Relaxed structures from a DFT study of an adlayer of Cp on Al/Rh-terminated RhAl(110)

They can include metastable forms and reference structures, such as a clean host or a free molecule. Learned potentials proposed many of the starting structures, and made any amorphous part.

A slab (56 Al, 40 C, 40 H and 56 Rh atoms), relaxed in rev-vdW-DF2 with the first 56 atoms held:
192
Lattice="14.6469 0 0 -4.8823 12.0831 0 0 0 25" pbc="T T F"
Al 3.662 0 6
Al 10.985 0 6
Rh 1.221 0.863 6
Rh 8.544 0.863 6
Al 6.103 1.726 6
Al 13.426 1.726 6
Rh 3.662 2.589 6
Rh 10.985 2.589 6
Al 1.221 3.452 6
Al 8.544 3.452 6
Rh -1.221 4.315 6
Rh 6.103 4.315 6
Al 3.662 5.178 6
Al 10.985 5.178 6
Rh 1.221 6.042 6
Rh 8.544 6.042 6
Al -1.221 6.905 6
Al 6.103 6.905 6
Rh 3.662 7.768 6
Rh 10.985 7.768 6
Al 1.221 8.631 6
Al 8.544 8.631 6
Rh -1.221 9.494 6
Rh 6.103 9.494 6
Al -3.662 10.357 6
Al 3.662 10.357 6
Rh 1.221 11.22 6
Rh 8.544 11.22 6
Al 0 0 8.114
Al 7.323 0 8.114
Rh 4.882 0.863 8.114
Rh 12.206 0.863 8.114
Al 2.441 1.726 8.114
Al 9.765 1.726 8.114
Rh 0 2.589 8.114
Rh 7.323 2.589 8.114
Al 4.882 3.452 8.114
Al 12.206 3.452 8.114
Rh 2.441 4.315 8.114
Rh 9.765 4.315 8.114
Al 0 5.178 8.114
Al 7.323 5.178 8.114
Rh -2.441 6.042 8.114
Rh 4.882 6.042 8.114
Al 2.441 6.905 8.114
Al 9.765 6.905 8.114
Rh 0 7.768 8.114
Rh 7.323 7.768 8.114
Al -2.441 8.631 8.114
Al 4.882 8.631 8.114
Rh 2.441 9.494 8.114
Rh 9.765 9.494 8.114
Al 0 10.357 8.114
Al 7.323 10.357 8.114
Rh -2.441 11.22 8.114
Rh 4.882 11.22 8.114
Al 3.671 0 10.233
Al 10.993 0 10.246
Rh 1.22 0.867 10.184
Rh 8.538 0.853 10.186
Al 6.091 1.721 10.24
Al 13.43 1.729 10.238
Rh 3.661 2.603 10.181
Rh 10.989 2.593 10.164
Al 1.221 3.465 10.245
Al 8.529 3.458 10.246
Rh -1.215 4.316 10.178
Rh 6.106 4.326 10.22
Rh 1.23 6.032 10.193
Rh 8.554 6.013 10.238
Al -1.23 6.906 10.23
Al 6.094 6.904 10.242
Rh 10.993 7.744 10.192
Rh 3.653 7.771 10.188
Al 8.55 8.618 10.231
Rh -1.225 9.505 10.185
Rh 6.084 9.529 10.2
Al -3.647 10.357 10.24
Rh 1.225 11.21 10.19
Rh 8.54 11.212 10.203
Al 3.661 5.19 10.281
Al 10.986 5.183 10.264
Al 1.218 8.631 10.252
Al 3.657 10.361 10.283
Rh -0.046 7.774 12.225
Rh 7.295 7.795 12.197
Al 0.006 0.011 12.314
Rh 4.864 0.858 12.309
Rh 12.196 0.9 12.297
Al 2.443 1.744 12.287
Al 9.762 1.737 12.257
Rh 0.02 2.588 12.316
Rh 7.297 2.567 12.295
Al 4.858 3.496 12.327
Al 12.215 3.479 12.304
Rh 9.777 4.245 12.317
Al -0.052 5.208 12.318
Rh -2.437 6.061 12.341
Al 4.836 8.675 12.308
Rh 9.782 9.512 12.267
Rh -2.412 11.272 12.292
Al 2.417 12.051 12.344
Rh 2.413 4.282 12.354
Rh 4.861 6.099 12.368
Al 2.411 6.92 12.373
Al 9.761 6.929 12.444
Al -2.467 8.643 12.352
Rh 2.38 9.477 12.381
Al -0.024 10.364 12.366
Rh 4.931 11.304 12.36
Al 7.252 5.247 12.503
Al 7.344 10.337 12.459
C 0.523 3.935 14.227
H 9.31 9.834 14.165
H -2.361 11.605 14.327
C 8.091 2.388 14.392
C 9.391 3.078 14.383
H -0.159 4.779 14.42
H 3.89 6.693 14.44
C 10.39 0.023 14.472
C 11.709 0.675 14.513
H 3.99 1.642 14.481
C 7.082 3.391 14.452
C 9.147 4.484 14.454
C 7.706 4.711 14.487
H 11.428 6.586 14.508
C 9.898 8.957 14.52
H 0.981 9.622 14.541
C 4.461 0.661 14.552
C 0.106 2.594 14.585
C 1.925 4.093 14.599
C -2.268 6.037 14.599
C 4.9 6.287 14.629
H 8.241 7.424 14.599
C 1.984 9.175 14.588
C 5.721 10.701 14.578
C -1.275 11.554 14.589
C 7.137 10.462 14.739
C 7.783 11.721 14.738
H 7.937 1.382 14.775
H -0.924 2.354 14.831
H 10.292 2.622 14.781
H 6.076 3.209 14.82
H 1.229 7.045 14.821
H 9.495 0.493 14.863
H 11.865 1.68 14.903
H 2.31 5.061 14.92
H 9.853 5.187 14.884
C 9.231 7.736 14.936
H -0.931 7.829 14.922
H 5.955 8.268 14.852
H 4.947 10.001 14.875
H 8.836 11.892 14.969
H 7.301 5.504 15.117
C 1.938 7.805 15.139
H 7.573 9.538 15.11
C -1.195 6.815 15.22
C 1.222 1.986 15.269
C 2.275 2.876 15.301
H 11.554 4.036 15.288
C 5.755 7.288 15.268
C 12.293 4.821 15.409
H 3.061 10.965 15.432
H 4.26 4.291 15.475
C 10.914 9.221 15.485
C 2.867 9.897 15.496
H -3.121 10.113 15.51
C 5.448 0.471 15.579
C 4.846 5.192 15.6
C -0.762 10.691 15.58
H 1.213 0.998 15.731
H 3.203 2.709 15.842
H 6.178 1.212 15.894
H -1.152 9.716 15.86
C 9.837 7.314 16.133
C 0.336 11.332 16.201
C -0.694 6.12 16.302
C 2.726 7.75 16.265
C -1.424 4.89 16.425
C 6.162 6.834 16.5
C 10.864 8.227 16.466
C 3.313 9.044 16.477
C 5.582 5.527 16.709
H 9.545 6.449 16.728
H 2.899 6.875 16.892
H 0.105 6.452 16.963
H 0.909 10.913 17.025
H -1.26 4.138 17.196
H 6.793 7.37 17.208
H -3.146 8.165 17.347
H 3.987 9.298 17.296
H 5.711 4.918 17.604

A slab (56 Al, 40 C, 40 H and 56 Rh atoms), relaxed in rev-vdW-DF2 with the first 56 atoms held:
192
Lattice="14.6469 0 0 -4.8823 12.0831 0 0 0 25" pbc="T T F"
Al 3.662 0 6
Al 10.985 0 6
Rh 1.221 0.863 6
Rh 8.544 0.863 6
Al 6.103 1.726 6
Al 13.426 1.726 6
Rh 3.662 2.589 6
Rh 10.985 2.589 6
Al 1.221 3.452 6
Al 8.544 3.452 6
Rh -1.221 4.315 6
Rh 6.103 4.315 6
Al 3.662 5.178 6
Al 10.985 5.178 6
Rh 1.221 6.042 6
Rh 8.544 6.042 6
Al -1.221 6.905 6
Al 6.103 6.905 6
Rh 3.662 7.768 6
Rh 10.985 7.768 6
Al 1.221 8.631 6
Al 8.544 8.631 6
Rh -1.221 9.494 6
Rh 6.103 9.494 6
Al -3.662 10.357 6
Al 3.662 10.357 6
Rh 1.221 11.22 6
Rh 8.544 11.22 6
Al 0 0 8.114
Al 7.323 0 8.114
Rh 4.882 0.863 8.114
Rh 12.206 0.863 8.114
Al 2.441 1.726 8.114
Al 9.765 1.726 8.114
Rh 0 2.589 8.114
Rh 7.323 2.589 8.114
Al 4.882 3.452 8.114
Al 12.206 3.452 8.114
Rh 2.441 4.315 8.114
Rh 9.765 4.315 8.114
Al 0 5.178 8.114
Al 7.323 5.178 8.114
Rh -2.441 6.042 8.114
Rh 4.882 6.042 8.114
Al 2.441 6.905 8.114
Al 9.765 6.905 8.114
Rh 0 7.768 8.114
Rh 7.323 7.768 8.114
Al -2.441 8.631 8.114
Al 4.882 8.631 8.114
Rh 2.441 9.494 8.114
Rh 9.765 9.494 8.114
Al 0 10.357 8.114
Al 7.323 10.357 8.114
Rh -2.441 11.22 8.114
Rh 4.882 11.22 8.114
Al 3.673 0 10.222
Al 10.989 0.013 10.239
Rh 1.22 0.865 10.194
Rh 8.54 0.874 10.194
Al 13.434 1.732 10.246
Rh 3.658 2.592 10.178
Rh 10.984 2.602 10.184
Al 1.213 3.454 10.235
Rh -1.226 4.31 10.188
Rh 6.101 4.32 10.186
Rh 1.23 6.037 10.195
Rh 8.551 6.041 10.205
Al -1.224 6.904 10.246
Al 6.089 6.912 10.229
Rh 3.658 7.756 10.202
Rh 10.986 7.756 10.207
Al 1.233 8.629 10.232
Rh -1.215 9.494 10.199
Rh 6.088 9.521 10.182
Al 3.663 10.37 10.243
Rh 1.224 11.216 10.191
Rh 8.55 11.217 10.181
Al 6.109 1.74 10.251
Al 8.54 3.468 10.25
Al 3.658 5.191 10.259
Al 10.979 5.187 10.295
Al 8.548 8.625 10.255
Al -3.657 10.354 10.264
Rh 0.005 7.803 12.243
Rh 7.27 7.784 12.227
Al 7.3 0.041 12.343
Rh 4.858 0.908 12.262
Rh 12.223 0.859 12.293
Al 9.757 1.751 12.293
Rh 0.008 2.614 12.318
Rh 7.357 2.606 12.341
Al 4.846 3.496 12.303
Rh 2.397 4.311 12.293
Rh 9.731 4.281 12.335
Al -0.054 5.203 12.314
Al 7.263 5.217 12.306
Rh 4.863 6.093 12.329
Al -2.466 8.65 12.344
Al 4.838 8.672 12.316
Rh 9.727 9.505 12.345
Rh 2.41 9.58 12.272
Al 7.333 10.36 12.333
Rh 4.923 11.25 12.333
Rh -2.421 11.291 12.268
Al 14.644 0 12.354
Al 2.438 1.752 12.371
Al 12.195 3.476 12.364
Rh -2.432 6.082 12.353
Al -0.042 10.367 12.423
Al 2.408 6.916 12.49
Al 9.76 6.941 12.475
C 10.382 0.562 14.226
C 7.749 4.046 14.196
H 2.173 9.828 14.21
C 0.647 3.786 14.295
H 7.077 4.918 14.321
H 11.565 6.242 14.323
H 0.454 7.919 14.307
H -2.229 11.508 14.264
H 4.501 1.308 14.442
H 9.662 1.374 14.431
H 4.229 6.638 14.366
C -1.14 11.277 14.375
C 4.734 0.245 14.545
C 11.802 0.782 14.489
C 2.085 3.954 14.482
H -0.036 4.607 14.548
C 2.508 8.78 14.454
C 0.314 2.409 14.568
C -2.196 5.631 14.609
C 5.192 6.146 14.593
C 1.516 7.717 14.56
C 9.518 9.096 14.557
H 8.545 9.597 14.567
C 5.163 11.302 14.621
C 7.246 2.795 14.74
H 11.461 3.624 14.697
C 9.108 4.219 14.711
H 6.496 7.99 14.677
H 12.144 1.76 14.822
H 6.19 2.556 14.816
H 2.49 4.898 14.848
H 9.588 5.189 14.809
H 8.613 7.038 14.759
H -0.67 2.088 14.888
C 9.481 7.671 14.932
H 4.153 11.021 14.915
C 1.525 1.775 15.049
C 2.559 2.687 15.01
C 12.204 4.295 15.116
C 6.247 7.016 15.104
C -0.682 10.158 15.131
C 7.392 11.655 15.126
H -1.231 9.227 15.233
C 6.364 10.735 15.206
H 1.584 0.765 15.45
H 3.557 2.513 15.399
C 10.555 9.672 15.387
H -3.828 10.727 15.404
C 0.856 11.822 15.409
H 4.369 4.267 15.521
C 5.103 5.061 15.546
C 3.431 8.59 15.515
H 8.406 11.513 15.501
C -1.327 6.251 15.586
H -1.001 7.285 15.565
C 8.219 2.326 15.666
C 9.319 3.176 15.655
C 1.85 6.95 15.719
H 4.301 9.196 15.74
H 6.432 9.749 15.664
H 6.605 0.29 15.758
C 0.51 10.514 15.782
C 10.421 7.458 15.934
H 1.271 6.122 16.114
C 11.095 8.687 16.195
H 8.118 1.457 16.315
H 10.195 3.069 16.29
C 12.87 4.133 16.319
C 6.757 6.466 16.27
C 3.007 7.494 16.287
C 6.037 5.262 16.547
H 10.603 6.523 16.464
H 1.075 9.872 16.457
C -1.094 5.355 16.615
H 7.557 6.879 16.882
H -2.767 8.825 16.938
H 12.863 3.244 16.951
H 3.522 7.112 17.167
H 6.199 4.617 17.411
H -0.514 5.549 17.517

A slab (56 Al, 40 C, 40 H and 56 Rh atoms), relaxed in rev-vdW-DF2 with the first 56 atoms held:
192
Lattice="14.6469 0 0 -4.8823 12.0831 0 0 0 25" pbc="T T F"
Al 3.662 0 6
Al 10.985 0 6
Rh 1.221 0.863 6
Rh 8.544 0.863 6
Al 6.103 1.726 6
Al 13.426 1.726 6
Rh 3.662 2.589 6
Rh 10.985 2.589 6
Al 1.221 3.452 6
Al 8.544 3.452 6
Rh -1.221 4.315 6
Rh 6.103 4.315 6
Al 3.662 5.178 6
Al 10.985 5.178 6
Rh 1.221 6.042 6
Rh 8.544 6.042 6
Al -1.221 6.905 6
Al 6.103 6.905 6
Rh 3.662 7.768 6
Rh 10.985 7.768 6
Al 1.221 8.631 6
Al 8.544 8.631 6
Rh -1.221 9.494 6
Rh 6.103 9.494 6
Al -3.662 10.357 6
Al 3.662 10.357 6
Rh 1.221 11.22 6
Rh 8.544 11.22 6
Al 0 0 8.114
Al 7.323 0 8.114
Rh 4.882 0.863 8.114
Rh 12.206 0.863 8.114
Al 2.441 1.726 8.114
Al 9.765 1.726 8.114
Rh 0 2.589 8.114
Rh 7.323 2.589 8.114
Al 4.882 3.452 8.114
Al 12.206 3.452 8.114
Rh 2.441 4.315 8.114
Rh 9.765 4.315 8.114
Al 0 5.178 8.114
Al 7.323 5.178 8.114
Rh -2.441 6.042 8.114
Rh 4.882 6.042 8.114
Al 2.441 6.905 8.114
Al 9.765 6.905 8.114
Rh 0 7.768 8.114
Rh 7.323 7.768 8.114
Al -2.441 8.631 8.114
Al 4.882 8.631 8.114
Rh 2.441 9.494 8.114
Rh 9.765 9.494 8.114
Al 0 10.357 8.114
Al 7.323 10.357 8.114
Rh -2.441 11.22 8.114
Rh 4.882 11.22 8.114
Al 3.671 0.005 10.236
Al 10.992 0.003 10.248
Rh 1.223 0.867 10.18
Rh 8.539 0.855 10.182
Al 6.101 1.722 10.25
Rh 3.659 2.597 10.182
Rh 10.979 2.604 10.188
Al 8.535 3.456 10.247
Rh -1.223 4.313 10.188
Rh 6.095 4.317 10.18
Rh 1.229 6.031 10.198
Rh 8.566 6.022 10.207
Al -1.232 6.901 10.23
Al 6.097 6.911 10.223
Rh 10.993 7.738 10.202
Rh 3.659 7.763 10.197
Al 8.563 8.625 10.233
Rh -1.224 9.506 10.17
Rh 6.094 9.526 10.199
Al -3.653 10.352 10.229
Rh 1.228 11.216 10.194
Rh 8.538 11.219 10.209
Al 13.434 1.739 10.254
Al 1.218 3.464 10.251
Al 3.652 5.184 10.29
Al 10.971 5.18 10.294
Al 1.227 8.624 10.255
Al 3.657 10.356 10.281
Rh -0.04 7.764 12.225
Rh 7.313 7.78 12.185
Al 0.011 0.022 12.297
Rh 4.891 0.85 12.321
Rh 12.185 0.895 12.304
Al 2.444 1.742 12.277
Al 9.743 1.728 12.292
Rh 0.044 2.583 12.336
Rh 7.328 2.555 12.301
Al 4.865 3.487 12.31
Al 12.18 3.479 12.326
Al -0.047 5.201 12.309
Al 7.284 5.213 12.293
Rh -2.436 6.06 12.348
Al -2.448 8.647 12.336
Al 4.862 8.656 12.317
Rh 9.804 9.525 12.261
Al 0.007 10.341 12.321
Rh -2.389 11.22 12.299
Rh 4.927 11.279 12.338
Rh 2.412 4.277 12.352
Rh 9.709 4.253 12.377
Rh 4.911 6.074 12.351
Al 2.44 6.917 12.403
Rh 2.4 9.475 12.382
Al 2.44 12.064 12.374
Al 9.764 6.923 12.536
Al 7.359 10.325 12.465
C 3.277 0.743 14.174
C 0.522 4.066 14.209
C 8.115 4.285 14.204
H 9.526 9.809 14.177
H -0.128 4.952 14.345
H 2.62 1.612 14.364
H 7.589 5.238 14.423
H 4.06 6.511 14.419
H 8.093 7.579 14.427
C 11.584 0.687 14.495
C 7.397 3.039 14.499
H 11.488 6.573 14.469
H 1.002 9.517 14.542
C -2.104 11.504 14.52
C 5.446 12.007 14.466
C 4.664 0.834 14.572
C -2.171 6.104 14.613
C 5.046 6.053 14.605
C 9.941 8.848 14.578
C 2.02 9.121 14.609
C 5.782 10.628 14.562
C -0.013 2.798 14.691
H 6.339 3.099 14.724
C 9.458 4.136 14.717
C 9.141 7.641 14.747
C 7.216 10.499 14.666
C 7.756 11.826 14.654
H 9.39 0.341 14.813
H 11.641 1.712 14.848
H 13.571 2.594 14.772
C 1.871 4.194 14.752
H 1.334 6.975 14.769
H -0.953 8.001 14.791
H 5.074 9.853 14.843
H -3.141 11.372 14.83
H 13.667 0.007 14.901
H 5.13 1.772 14.861
H 10.101 4.979 14.935
H 2.376 5.148 14.883
C 2.077 7.717 15.05
H 6.104 7.982 15.109
H 7.718 9.634 15.093
H 4.359 3.979 15.153
C -1.148 6.995 15.163
C -1.003 10.838 15.196
C 0.092 11.675 15.233
C 8.268 2.264 15.337
H 11.816 4.095 15.426
C 4.988 4.83 15.398
C 5.935 6.937 15.351
C 9.481 2.914 15.472
C 12.471 4.956 15.511
C 2.905 9.826 15.521
H 3.088 10.898 15.504
C 0.936 2.27 15.61
C 10.864 8.886 15.648
H -1.041 9.842 15.633
C 2.05 3.105 15.654
H 1.046 11.443 15.699
H 7.97 1.339 15.834
H -3.053 9.66 15.845
C 9.57 7.035 15.967
H 10.308 2.583 16.096
C 2.935 7.622 16.129
H 0.802 1.365 16.203
H 2.918 2.955 16.294
C -0.6 6.417 16.293
H 9.131 6.153 16.424
C 3.457 8.926 16.409
C 5.779 4.976 16.516
C -1.249 5.159 16.512
C 6.367 6.289 16.488
C 10.616 7.792 16.497
H 3.176 6.718 16.69
H 0.18 6.844 16.92
H 4.168 9.158 17.203
H 5.936 4.233 17.298
H -1.029 4.472 17.33
H 7.003 6.713 17.264
H 11.167 7.565 17.409

A slab (56 Al, 40 C, 40 H and 56 Rh atoms), relaxed in rev-vdW-DF2 with the first 56 atoms held:
192
Lattice="14.6469 0 0 -4.8823 12.0831 0 0 0 25" pbc="T T F"
Al 3.662 0 6
Al 10.985 0 6
Rh 1.221 0.863 6
Rh 8.544 0.863 6
Al 6.103 1.726 6
Al 13.426 1.726 6
Rh 3.662 2.589 6
Rh 10.985 2.589 6
Al 1.221 3.452 6
Al 8.544 3.452 6
Rh -1.221 4.315 6
Rh 6.103 4.315 6
Al 3.662 5.178 6
Al 10.985 5.178 6
Rh 1.221 6.042 6
Rh 8.544 6.042 6
Al -1.221 6.905 6
Al 6.103 6.905 6
Rh 3.662 7.768 6
Rh 10.985 7.768 6
Al 1.221 8.631 6
Al 8.544 8.631 6
Rh -1.221 9.494 6
Rh 6.103 9.494 6
Al -3.662 10.357 6
Al 3.662 10.357 6
Rh 1.221 11.22 6
Rh 8.544 11.22 6
Al 0 0 8.114
Al 7.323 0 8.114
Rh 4.882 0.863 8.114
Rh 12.206 0.863 8.114
Al 2.441 1.726 8.114
Al 9.765 1.726 8.114
Rh 0 2.589 8.114
Rh 7.323 2.589 8.114
Al 4.882 3.452 8.114
Al 12.206 3.452 8.114
Rh 2.441 4.315 8.114
Rh 9.765 4.315 8.114
Al 0 5.178 8.114
Al 7.323 5.178 8.114
Rh -2.441 6.042 8.114
Rh 4.882 6.042 8.114
Al 2.441 6.905 8.114
Al 9.765 6.905 8.114
Rh 0 7.768 8.114
Rh 7.323 7.768 8.114
Al -2.441 8.631 8.114
Al 4.882 8.631 8.114
Rh 2.441 9.494 8.114
Rh 9.765 9.494 8.114
Al 0 10.357 8.114
Al 7.323 10.357 8.114
Rh -2.441 11.22 8.114
Rh 4.882 11.22 8.114
Al 3.679 0.004 10.247
Al 10.996 0.001 10.231
Rh 1.225 0.866 10.179
Rh 8.539 0.854 10.182
Al 13.443 1.738 10.247
Rh 3.674 2.587 10.186
Rh 10.977 2.603 10.182
Al 1.223 3.457 10.247
Rh -1.224 4.313 10.178
Rh 6.099 4.313 10.19
Rh 1.214 6.048 10.2
Rh 8.564 6.02 10.203
Al -1.224 6.907 10.249
Al 6.095 6.905 10.229
Rh 3.652 7.772 10.195
Rh 10.989 7.75 10.191
Al 8.559 8.622 10.233
Rh -1.209 9.491 10.177
Rh 6.095 9.513 10.192
Al -3.656 10.352 10.233
Rh 1.228 11.221 10.202
Rh 8.539 11.21 10.205
Al 6.101 1.719 10.286
Al 8.531 3.449 10.253
Al 3.659 5.18 10.29
Al 10.968 5.177 10.271
Al 1.217 8.623 10.3
Al 3.658 10.353 10.271
Rh 7.312 7.766 12.191
Al 0.017 0.001 12.288
Rh 12.198 0.891 12.278
Al 2.461 1.736 12.271
Al 9.756 1.719 12.289
Rh 0.065 2.56 12.336
Rh 7.357 2.563 12.343
Al 4.888 3.468 12.338
Al 12.185 3.461 12.313
Rh 2.43 4.266 12.325
Al -0.027 5.149 12.29
Al 7.291 5.202 12.307
Rh -2.428 6.012 12.302
Al 2.418 6.911 12.332
Al 4.877 8.621 12.332
Al -2.432 8.662 12.294
Rh 9.809 9.492 12.276
Al 0.022 10.312 12.298
Rh -2.381 11.198 12.293
Rh 4.947 11.264 12.301
Al 7.336 0 12.376
Rh 4.884 0.8 12.379
Rh 9.725 4.255 12.37
Rh 4.901 6.052 12.373
Rh -0.063 7.682 12.378
Rh 2.476 9.496 12.404
Al 7.355 10.317 12.442
Al 9.767 6.911 12.485
C 3.26 0.807 14.154
C 0.444 3.996 14.175
C 8.268 4.314 14.229
H 9.324 9.798 14.159
H 2.651 1.722 14.311
H -0.233 4.87 14.286
C -1.446 7.778 14.337
C 10.373 0.006 14.38
H 7.703 5.245 14.439
H 8.041 7.471 14.406
H -1.89 8.785 14.395
C 11.688 0.643 14.47
H 3.777 6.47 14.549
C -2.362 6.628 14.482
H 1.129 9.747 14.52
C 5.679 10.677 14.474
C -2.26 11.621 14.526
C 7.603 3.05 14.588
C 4.801 6.087 14.626
H 11.216 6.825 14.571
C 2.217 9.796 14.646
H 9.471 0.507 14.709
C 4.585 0.829 14.741
C 1.793 4.186 14.71
C 9.635 4.228 14.713
C 9.751 8.905 14.669
C 7.091 10.425 14.686
H -3.332 11.595 14.729
C 7.747 11.681 14.722
H 13.52 2.511 14.795
C -0.073 2.766 14.75
H 6.542 3.059 14.815
H 2.242 5.172 14.821
C 9.053 7.636 14.804
H 4.906 9.973 14.768
H 5.14 1.743 14.94
H 11.801 1.651 14.861
H 10.271 5.088 14.879
H 2.359 12.038 14.929
H 8.794 11.843 14.985
H 4.325 3.921 15.064
H 7.498 9.499 15.079
C -0.315 7.512 15.176
H 5.771 8.05 15.2
C 4.913 4.798 15.32
C 2.662 11.047 15.268
C 8.521 2.353 15.446
C 5.692 6.98 15.37
H 2.565 7.686 15.406
H 0.482 8.208 15.403
C -1.331 10.971 15.422
C 9.718 3.041 15.511
C -1.764 5.767 15.455
C 2.765 8.749 15.515
C -0.199 11.742 15.564
C 0.89 2.299 15.681
C 1.998 3.148 15.664
H 12.434 4.847 15.833
C 10.557 9.072 15.811
C -0.542 6.302 15.865
H 8.274 1.457 16.012
H -1.501 10.041 15.958
H 10.579 2.764 16.118
C 9.451 7.087 16.059
H -3.493 9.943 16.051
H 0.63 11.509 16.223
H 0.776 1.423 16.32
H 2.872 3.043 16.305
C 5.79 4.926 16.37
C 6.273 6.284 16.402
C 3.39 10.765 16.395
H 9.086 6.16 16.492
C 3.46 9.329 16.547
H 0.145 5.847 16.579
C 10.365 7.962 16.658
H 6.08 4.142 17.069
H 6.951 6.696 17.146
H 3.855 11.485 17.07
H 3.976 8.802 17.348
H 10.841 7.815 17.626

A slab (56 Al and 56 Rh atoms), relaxed in rev-vdW-DF2 with the first 56 atoms held:
112
Lattice="14.6469 0 0 -4.8823 12.0831 0 0 0 25" pbc="T T F"
Al 3.662 0 6
Al 10.985 0 6
Rh 1.221 0.863 6
Rh 8.544 0.863 6
Al 6.103 1.726 6
Al 13.426 1.726 6
Rh 3.662 2.589 6
Rh 10.985 2.589 6
Al 1.221 3.452 6
Al 8.544 3.452 6
Rh -1.221 4.315 6
Rh 6.103 4.315 6
Al 3.662 5.178 6
Al 10.985 5.178 6
Rh 1.221 6.042 6
Rh 8.544 6.042 6
Al -1.221 6.905 6
Al 6.103 6.905 6
Rh 3.662 7.768 6
Rh 10.985 7.768 6
Al 1.221 8.631 6
Al 8.544 8.631 6
Rh -1.221 9.494 6
Rh 6.103 9.494 6
Al -3.662 10.357 6
Al 3.662 10.357 6
Rh 1.221 11.22 6
Rh 8.544 11.22 6
Al 0 0 8.114
Al 7.323 0 8.114
Rh 4.882 0.863 8.114
Rh 12.206 0.863 8.114
Al 2.441 1.726 8.114
Al 9.765 1.726 8.114
Rh 0 2.589 8.114
Rh 7.323 2.589 8.114
Al 4.882 3.452 8.114
Al 12.206 3.452 8.114
Rh 2.441 4.315 8.114
Rh 9.765 4.315 8.114
Al 0 5.178 8.114
Al 7.323 5.178 8.114
Rh -2.441 6.042 8.114
Rh 4.882 6.042 8.114
Al 2.441 6.905 8.114
Al 9.765 6.905 8.114
Rh 0 7.768 8.114
Rh 7.323 7.768 8.114
Al -2.441 8.631 8.114
Al 4.882 8.631 8.114
Rh 2.441 9.494 8.114
Rh 9.765 9.494 8.114
Al 0 10.357 8.114
Al 7.323 10.357 8.114
Rh -2.441 11.22 8.114
Rh 4.882 11.22 8.114
Al 3.662 0 10.24
Al 10.985 0 10.239
Rh 1.221 0.863 10.181
Rh 8.544 0.863 10.181
Al 6.103 1.726 10.24
Al 13.426 1.726 10.239
Rh 3.662 2.589 10.181
Rh 10.985 2.59 10.181
Al 1.221 3.452 10.239
Al 8.544 3.452 10.24
Rh -1.221 4.316 10.181
Rh 6.103 4.315 10.181
Al 3.662 5.178 10.24
Al 10.985 5.178 10.24
Rh 1.221 6.042 10.181
Rh 8.544 6.042 10.181
Al -1.22 6.905 10.24
Al 6.103 6.905 10.24
Rh 3.662 7.768 10.181
Rh 10.985 7.768 10.181
Al 1.221 8.631 10.24
Al 8.544 8.631 10.24
Rh -1.22 9.494 10.181
Rh 6.103 9.494 10.181
Al -3.662 10.357 10.24
Al 3.662 10.357 10.24
Rh 1.221 11.22 10.181
Rh 8.544 11.22 10.181
Rh 4.882 0.863 12.244
Rh 12.206 0.863 12.242
Rh 0 2.589 12.242
Rh 7.323 2.589 12.244
Rh 2.441 4.315 12.244
Rh 9.765 4.315 12.244
Rh -2.441 6.041 12.244
Rh 4.882 6.041 12.244
Rh 0 7.768 12.244
Rh 7.323 7.768 12.244
Rh 2.441 9.494 12.244
Rh 9.764 9.494 12.244
Rh -2.441 11.22 12.244
Rh 4.883 11.221 12.244
Al 0 0 12.419
Al 7.323 0 12.419
Al 2.441 1.726 12.419
Al 9.765 1.726 12.419
Al 4.882 3.452 12.419
Al 12.206 3.452 12.419
Al 0 5.178 12.419
Al 7.324 5.179 12.419
Al 2.441 6.904 12.419
Al 9.765 6.905 12.419
Al -2.441 8.631 12.419
Al 4.882 8.631 12.419
Al 0 10.357 12.419
Al 7.324 10.358 12.419
